Relaxed structures from a DFT study of Hf(NEt2)4 adsorbed on Ru(0001), with a quarter layer of O in hcp hollows (2×2)

They can include metastable forms and reference structures, such as a clean host or a free molecule. Learned potentials proposed many of the starting structures, and made any amorphous part.

A slab (C16H40HfN4O7Ru112), relaxed in vdW-DF2 with the first 56 atoms held:
180
Lattice="14.7878 0 0 -7.3939 12.8066 0 0 0 32.1222" pbc="T T F"
Ru 4.225 0.61 5.181
Ru 11.619 0.61 5.181
Ru -0.529 1.524 5.181
Ru 6.866 1.524 5.181
Ru 2.113 2.439 5.181
Ru 9.506 2.439 5.181
Ru 4.753 3.354 5.181
Ru 12.147 3.354 5.181
Ru 0 4.269 5.181
Ru 7.394 4.269 5.181
Ru 2.64 5.184 5.181
Ru 10.035 5.184 5.181
Ru -2.113 6.098 5.181
Ru 5.282 6.098 5.181
Ru 0.528 7.013 5.181
Ru 7.922 7.013 5.181
Ru -4.225 7.928 5.181
Ru 3.169 7.928 5.181
Ru -1.584 8.843 5.181
Ru 5.81 8.843 5.181
Ru 1.056 9.757 5.181
Ru 8.45 9.757 5.181
Ru -3.697 10.672 5.181
Ru 3.697 10.672 5.181
Ru -1.056 11.587 5.181
Ru 6.337 11.587 5.181
Ru -5.809 12.502 5.181
Ru 1.584 12.502 5.181
Ru 5.809 0.305 7.384
Ru 13.203 0.305 7.384
Ru 1.056 1.22 7.384
Ru 8.45 1.22 7.384
Ru 3.697 2.135 7.384
Ru 11.09 2.135 7.384
Ru -1.056 3.05 7.384
Ru 6.337 3.05 7.384
Ru 1.584 3.963 7.384
Ru 8.979 3.963 7.384
Ru 4.225 4.878 7.384
Ru 11.619 4.878 7.384
Ru -0.528 5.793 7.384
Ru 6.866 5.793 7.384
Ru 2.113 6.708 7.384
Ru 9.506 6.708 7.384
Ru -2.641 7.623 7.384
Ru 4.753 7.623 7.384
Ru 0 8.537 7.384
Ru 7.394 8.537 7.384
Ru -4.753 9.452 7.384
Ru 2.64 9.452 7.384
Ru -2.113 10.367 7.384
Ru 5.282 10.367 7.384
Ru 0.528 11.282 7.384
Ru 7.922 11.282 7.384
Ru -4.225 12.197 7.384
Ru 3.169 12.197 7.384
Ru 4.222 0.609 9.546
Ru 9.505 2.435 9.546
Ru 0 4.268 9.546
Ru 5.282 6.098 9.545
Ru -4.227 7.925 9.547
Ru 1.053 9.757 9.546
Ru 11.642 0.636 9.609
Ru -0.563 1.528 9.608
Ru 6.874 1.492 9.614
Ru 2.133 2.465 9.612
Ru 12.156 3.322 9.614
Ru 4.72 3.359 9.614
Ru 7.414 4.292 9.614
Ru 2.649 5.15 9.613
Ru 10 5.19 9.615
Ru -2.092 6.124 9.613
Ru 0.492 7.019 9.613
Ru 7.933 6.979 9.611
Ru 3.187 7.951 9.615
Ru -1.575 8.808 9.613
Ru 5.773 8.85 9.604
Ru 8.469 9.783 9.607
Ru 3.707 10.641 9.605
Ru -3.731 10.678 9.617
Ru -1.037 11.611 9.615
Ru 6.337 11.586 9.553
Ru -5.802 12.463 9.609
Ru 1.551 12.506 9.614
Ru 1.052 1.222 11.683
Ru 6.335 3.047 11.676
Ru 11.618 4.879 11.675
Ru 2.109 6.706 11.674
Ru 7.392 8.537 11.684
Ru -2.114 10.365 11.676
Ru 3.17 12.186 11.688
Ru 5.915 0.282 11.79
Ru 13.174 0.395 11.784
Ru 8.376 1.148 11.779
Ru 11.198 2.119 11.781
Ru 3.67 2.234 11.779
Ru -1.131 2.975 11.775
Ru 1.691 3.953 11.781
Ru 8.944 4.063 11.788
Ru 4.154 4.8 11.785
Ru 6.969 5.763 11.78
Ru -0.565 5.893 11.787
Ru 9.445 6.624 11.781
Ru -2.534 7.603 11.789
Ru 4.71 7.721 11.774
Ru -0.069 8.459 11.787
Ru 2.748 9.424 11.782
Ru -4.786 9.555 11.782
Ru 5.223 10.306 11.773
Ru 8.013 11.261 11.786
Ru 0.484 11.376 11.781
Ru -4.291 12.113 11.779
O 4.216 0.603 12.918
O 9.517 2.436 12.917
O -0.003 4.266 12.913
O 5.275 6.107 12.91
O -4.226 7.932 12.915
O 1.063 9.756 12.915
O 6.339 11.601 13.085
H 0.908 1.385 13.736
H 7.465 8.61 13.694
H 3.19 11.881 13.728
H 5.962 9.065 14.528
H 11.501 0.31 14.607
H -6.112 12.697 14.605
C 0.941 0.914 14.786
C 7.005 8.828 14.75
C 3.485 12.241 14.792
H 9.18 0.767 14.909
H -0.644 2.951 14.941
H 6.421 6.757 14.999
H 9.549 9.067 15.007
H 2.903 9.693 14.971
H 3.006 1.499 15.074
H 11.805 2.245 15.141
H -4.617 11.435 15.249
N -0.394 0.891 15.341
N 7.662 9.959 15.334
N 4.277 11.232 15.439
H 1.402 11.921 15.408
C 2.163 12.701 15.446
H 8.083 7.07 15.515
C 7.071 7.476 15.498
Hf 6.367 11.679 15.524
C 2.041 1.678 15.553
H 1.856 2.753 15.557
C -0.88 2.236 15.74
H 4.333 9.174 15.843
C 9.04 9.645 15.791
C 3.583 9.969 15.789
C 12.407 2.315 16.049
C -4.883 10.863 16.14
H 9.731 0.171 16.489
H 12.186 3.28 16.512
H 6.73 7.605 16.529
H 2.093 1.326 16.587
H -0.323 2.575 16.625
H -3.951 10.52 16.596
H 12.09 1.533 16.744
H 8.989 8.989 16.671
H -5.383 11.522 16.855
C 2.802 9.965 17.127
H 1.903 10.577 17.081
H 2.501 8.94 17.361
H 5.987 9.648 17.617
N 6.583 11.661 17.627
H -0.133 0.809 17.909
H 3.427 10.334 17.941
C 6.262 10.409 18.354
C 6.951 12.776 18.527
H 8.325 9.731 18.654
H 12.313 0.688 18.905
H 5.376 10.547 18.989
H -6.963 12.504 19.136
C 7.404 9.839 19.229
C 13.212 0.435 19.473
H 7.118 8.855 19.609
H 13.531 1.321 20.028
H 7.613 10.476 20.091
H 5.551 12.473 20.203
